LaCu2InGe (P4/nmm)

The starting structure is a guess, made by putting other elements into a known structure and scaling its cell.

How was it computed?
We optimised the atoms and lattice with plane-wave r2SCAN in VASP, keeping the symmetry. We then ran GAM (VASP) on the result. For comparison we relaxed it with PBEsol (VASP) and the machine-learned potential PET-OMAD-S.

Computing times, on virtual CPUs of a shared AMD EPYC server
Method | k-points | One run
r2SCAN (VASP) | 8×8×3 | not given
r2SCAN (GPAW) | 8×8×3 | 7.1 min on 8 CPUs
PBEsol (VASP) | 8×8×3 | not given
GAM (VASP) | 8×8×3 | not given
PET-OMAD-S | n/a | under 1 s on 1 CPU
One run is the wall time to compute the 10-atom cell from scratch, at fixed geometry with those k-points, plus any analysis of its bands, orbitals and charges, which differs between methods.

GAM is a nonseparable gradient functional of the Minnesota family, made for molecules, including those with transition metals. The density of states is a broadened average over interpolated bands, and can be 20% or more from the value at the Fermi level itself.

What does the calculation predict?
Property | Method and value
Formation energy (eV/atom) | r2SCAN gives −0.542, PBEsol gives −0.502, PET-OMAD-S gives −0.487
Volume per atom (Å³) | r2SCAN gives 19.57, PBEsol gives 19.03, PET-OMAD-S gives 19.00
Bulk modulus (GPa) | PBEsol gives 96, PET-OMAD-S gives 83
Density of states at E_F (states/eV per atom) | r2SCAN gives 0.39, PBEsol gives 0.41, GAM gives 0.46
Shear modulus (GPa) | PBEsol gives 51, PET-OMAD-S gives 40
Debye temperature from elasticity (K) | PBEsol gives 314, PET-OMAD-S gives 279
Highest phonon at Γ (cm⁻¹) | PBEsol gives 238, PET-OMAD-S gives 231

It has no band gap in r2SCAN.

What is known of its stability?
At 0 K, PBEsol finds no imaginary vibration at the zone centre.

Where are the atoms?
The crystal is tetragonal (P4/nmm). Its primitive cell in fractional coordinates:
a, b, c = 4.293, 4.293, 10.616 Å; α, β, γ = 90°, 90°, 90°
Cu 0 0 0
Cu 0.5 0.5 0
Cu 0.5 0 0.653
Cu 0 0.5 0.347
Ge 0.5 0 0.878
Ge 0 0.5 0.122
In 0 0 0.5
In 0.5 0.5 0.5
La 0.5 0 0.2254
La 0 0.5 0.7746